Relaxed structures: P42/mnm TiO2(110) on P42/nmc HfO2(100)

3 cells of TiO2(110) on 3 of HfO2(100), with [1-10] along [011]; the film is strained by −0.5% and −3.8% in the plane and +0.5% along its normal. The learned potential PET-MAD placed the film on the substrate, for up to three pairs of terminations. DFT then relaxed up to 6 Å on each side of the interface, with the rest of the substrate held and the rest of the film rigid, and the same atoms of each slab alone.

The interface (33 Hf, 138 O and 36 Ti atoms), relaxed in r2SCAN+rVV10:
207
Lattice="3.5642 5.1523 0 -7.1284 5.1523 0 0 0 53.76" pbc="T T F"
O -5.347 6.063 7.347
O -1.782 6.063 7.347
O 1.782 6.063 7.347
O -1.783 3.343 7.413
O 1.781 3.343 7.413
O -1.783 8.495 7.413
Hf -0.001 2.046 7.687
Hf -3.565 7.199 7.687
Hf -0.001 7.199 7.687
Hf -5.346 4.676 8.952
Hf -1.782 4.676 8.952
Hf 1.782 4.676 8.952
O 0.001 0.693 9.199
O -3.565 3.313 9.246
O -0.001 3.313 9.246
O -3.563 5.846 9.199
O 0.001 5.846 9.199
O -3.565 8.465 9.246
O -5.348 4.135 11.012
O -1.784 4.135 11.012
O 1.78 4.135 11.012
O -1.782 1.568 11.169
Hf 0.002 2.522 11.179
O -5.346 6.72 11.169
O -1.782 6.72 11.169
Hf -3.562 7.675 11.179
Hf 0.002 7.675 11.179
O 0 1.038 12.852
O -3.564 3.615 12.852
O 0 3.614 12.852
Hf -5.346 5.152 12.852
Hf -1.782 5.152 12.852
Hf 1.782 5.152 12.852
O -3.564 6.191 12.852
O 0 6.191 12.852
O -3.564 8.767 12.852
O -1.782 1.538 14.634
Hf -3.564 2.576 14.634
Hf 0 2.576 14.634
O -5.346 4.114 14.634
O -1.782 4.114 14.634
O 1.782 4.114 14.634
O -5.346 6.69 14.634
O -1.782 6.69 14.634
Hf -3.564 7.728 14.634
O 0 1.038 16.416
O -3.564 3.615 16.416
O 0 3.614 16.416
Hf -5.346 5.152 16.416
Hf -1.782 5.152 16.416
Hf 1.782 5.152 16.416
O -3.564 6.191 16.416
O 0 6.191 16.416
O -3.564 8.767 16.416
O -1.782 1.538 18.198
Hf -3.564 2.576 18.198
Hf 0 2.576 18.198
O -5.346 4.114 18.198
O -1.782 4.114 18.198
O 1.782 4.114 18.198
O -5.346 6.69 18.198
O -1.782 6.69 18.198
Hf -3.564 7.728 18.198
O 0 1.038 19.98
O -3.564 3.615 19.98
O 0 3.614 19.98
Hf -5.346 5.152 19.98
Hf -1.782 5.152 19.98
Hf 1.782 5.152 19.98
O -3.564 6.191 19.98
O 0 6.191 19.98
O -3.564 8.767 19.98
O -1.818 6.787 21.528
O 1.708 4.068 21.674
Hf -3.572 7.731 21.745
Hf -0.07 7.696 21.742
O -1.784 1.512 21.807
Hf 0.024 2.604 21.776
O -5.384 4.13 21.849
O -1.587 4.152 21.839
O -5.331 6.678 21.812
Hf 1.698 5.154 23.401
O -0.134 6.203 23.412
O -0.033 0.96 23.536
O -3.411 3.578 23.534
O -3.382 6.096 23.513
O -3.892 8.725 23.61
Hf -5.252 5.168 23.656
O 0.227 3.576 23.75
Hf -1.671 4.854 23.832
Hf -3.334 7.492 25.119
O -1.735 8.865 25.09
O -5.332 6.703 25.154
Hf -0.009 7.596 25.25
Hf -0.227 2.078 25.317
O -1.684 3.509 25.345
O 1.608 6.096 25.262
O -1.659 6.309 25.497
O -3.87 8.145 26.887
O -3.35 3.226 27.295
O -0.621 1.836 27.39
O -5.598 5.144 27.533
O -0.935 4.219 28.528
Ti -4.313 4.264 28.493
O -3.251 5.897 28.515
Ti -1.893 2.535 28.628
O 0.472 6.156 28.609
Ti -3.778 7.828 28.581
Ti 0.495 0.828 28.744
O 1.437 2.516 28.791
O -1.87 7.874 28.827
O 2.779 4.565 28.851
Ti 0.943 4.319 29.044
Ti -1.433 6.04 28.978
O -0.878 1.823 30.022
O -3.122 3.506 29.961
O -5.516 5.206 30.075
O 0.889 4.328 30.815
O -1.443 5.988 30.768
O -3.812 7.752 30.789
Ti -3.198 3.48 31.858
Ti -0.852 1.751 32.025
O 1.045 1.904 32.034
Ti 2.18 3.427 32.044
O 3.187 5.043 32.004
Ti -5.58 5.181 31.976
O 0.808 6.757 31.993
Ti -2.663 6.937 32.028
O -1.531 8.459 31.997
O -1.312 3.613 32.057
O -3.677 5.327 32.05
Ti -0.25 5.189 32.226
O 0.943 4.331 33.332
O -1.433 6.049 33.332
O -3.809 7.766 33.332
O -0.842 1.751 34.02
O -3.218 3.469 34.02
O -5.594 5.186 34.02
Ti 0.349 0.895 35.305
O 1.42 2.467 35.305
Ti -2.027 2.612 35.305
O -0.956 4.185 35.305
Ti -4.403 4.33 35.305
Ti 0.943 4.329 35.305
O 2.84 4.475 35.306
O -3.332 5.902 35.305
Ti -1.434 6.047 35.305
O 0.464 6.192 35.306
Ti -3.81 7.764 35.305
O -1.913 7.91 35.306
O -0.839 1.755 36.591
O -3.215 3.472 36.591
O -5.591 5.19 36.591
O 0.941 4.327 37.279
O -1.436 6.045 37.279
O -3.812 7.762 37.279
Ti -0.839 1.753 38.564
O 1.058 1.899 38.565
Ti -3.216 3.471 38.564
Ti 2.131 3.471 38.565
O -1.319 3.616 38.565
O 3.202 5.044 38.565
Ti -5.592 5.188 38.564
Ti -0.245 5.189 38.565
O -3.695 5.334 38.565
O 0.826 6.761 38.565
Ti -2.621 6.906 38.565
O -1.55 8.479 38.565
O 0.943 4.331 39.85
O -1.433 6.049 39.85
O -3.809 7.766 39.85
O -0.842 1.751 40.538
O -3.218 3.469 40.538
O -5.594 5.186 40.538
Ti 0.352 0.897 41.711
Ti -2.024 2.615 41.711
Ti -4.4 4.332 41.711
O 1.406 2.45 41.855
O -0.97 4.167 41.855
O 2.854 4.493 41.873
O -3.346 5.885 41.855
O 0.478 6.211 41.873
O -1.898 7.928 41.873
Ti 0.946 4.328 41.998
Ti -1.43 6.046 41.998
Ti -3.806 7.763 41.998
O -0.836 1.76 43.088
O -3.212 3.478 43.088
O -5.589 5.195 43.088
O 0.932 4.314 43.843
O -1.444 6.032 43.843
O -3.821 7.749 43.843
Ti -0.839 1.748 44.871
Ti -3.215 3.465 44.871
Ti -5.591 5.183 44.871
O 3.227 5.071 45.217
O 0.851 6.788 45.217
O -1.525 8.506 45.217
O 1.029 1.851 45.253
O -1.347 3.569 45.253
O -3.723 5.286 45.253
Ti 2.139 3.456 45.353
Ti -0.237 5.173 45.353
Ti -2.614 6.891 45.353
O 0.951 4.327 46.425
O -1.425 6.045 46.425
O -3.801 7.762 46.425

The strained slab of P42/mnm TiO2(110) alone (72 O and 36 Ti atoms), relaxed in r2SCAN+rVV10:
108
Lattice="3.5642 5.1523 0 -7.1284 5.1523 0 0 0 32" pbc="T T F"
O -0.833 1.753 6.514
O -3.209 3.471 6.514
O -5.585 5.188 6.514
Ti 0.357 0.894 7.586
Ti -2.019 2.611 7.586
Ti -4.396 4.329 7.586
O 1.454 2.508 7.684
O -0.922 4.225 7.684
O 2.817 4.436 7.684
O -3.298 5.943 7.684
O 0.441 6.153 7.684
O -1.935 7.871 7.684
Ti 0.947 4.331 8.046
Ti -1.429 6.048 8.046
Ti -3.805 7.766 8.046
O -0.835 1.756 9.102
O -3.211 3.474 9.102
O -5.587 5.191 9.102
O 0.946 4.331 9.834
O -1.43 6.048 9.834
O -3.806 7.765 9.834
Ti -0.835 1.755 10.948
Ti -3.211 3.473 10.948
Ti -5.588 5.19 10.948
O 1.076 1.918 11.084
O -1.3 3.635 11.084
O 3.193 5.028 11.082
O -3.676 5.353 11.084
O 0.817 6.746 11.082
O -1.559 8.463 11.082
Ti 2.134 3.474 11.214
Ti -0.242 5.191 11.214
Ti -2.619 6.909 11.214
O 0.947 4.333 12.396
O -1.429 6.051 12.396
O -3.805 7.768 12.396
O -0.838 1.753 13.084
O -3.214 3.471 13.084
O -5.59 5.188 13.084
Ti 0.353 0.897 14.37
O 1.424 2.47 14.37
Ti -2.023 2.614 14.37
O -0.952 4.187 14.37
Ti -4.399 4.332 14.37
Ti 0.946 4.331 14.369
O 2.843 4.477 14.37
O -3.329 5.904 14.37
Ti -1.43 6.049 14.369
O 0.467 6.194 14.37
Ti -3.806 7.766 14.369
O -1.909 7.912 14.37
O -0.835 1.757 15.656
O -3.211 3.474 15.656
O -5.588 5.192 15.656
O 0.944 4.329 16.344
O -1.432 6.047 16.344
O -3.808 7.764 16.344
Ti -0.836 1.755 17.628
O 1.061 1.901 17.63
Ti -3.212 3.473 17.628
Ti 2.135 3.473 17.629
O -1.315 3.618 17.63
O 3.206 5.046 17.629
Ti -5.588 5.19 17.628
Ti -0.241 5.191 17.629
O -3.691 5.336 17.63
O 0.83 6.763 17.629
Ti -2.617 6.908 17.629
O -1.546 8.481 17.629
O 0.947 4.333 18.915
O -1.429 6.051 18.915
O -3.805 7.768 18.915
O -0.838 1.753 19.603
O -3.214 3.471 19.603
O -5.59 5.188 19.603
Ti 0.356 0.899 20.776
Ti -2.02 2.617 20.776
Ti -4.396 4.334 20.776
O 1.41 2.452 20.92
O -0.967 4.169 20.92
O 2.858 4.495 20.937
O -3.343 5.887 20.92
O 0.482 6.213 20.937
O -1.895 7.93 20.937
Ti 0.95 4.33 21.063
Ti -1.426 6.048 21.063
Ti -3.803 7.765 21.063
O -0.833 1.762 22.152
O -3.209 3.48 22.152
O -5.585 5.197 22.152
O 0.935 4.316 22.908
O -1.441 6.034 22.908
O -3.817 7.751 22.908
Ti -0.835 1.75 23.935
Ti -3.212 3.467 23.935
Ti -5.588 5.185 23.935
O 1.033 1.853 24.317
O -1.343 3.571 24.317
O 3.231 5.073 24.281
O -3.719 5.288 24.317
O 0.855 6.79 24.281
O -1.521 8.508 24.281
Ti 2.142 3.458 24.418
Ti -0.234 5.175 24.418
Ti -2.61 6.893 24.418
O 0.954 4.329 25.489
O -1.422 6.047 25.489
O -3.798 7.764 25.489
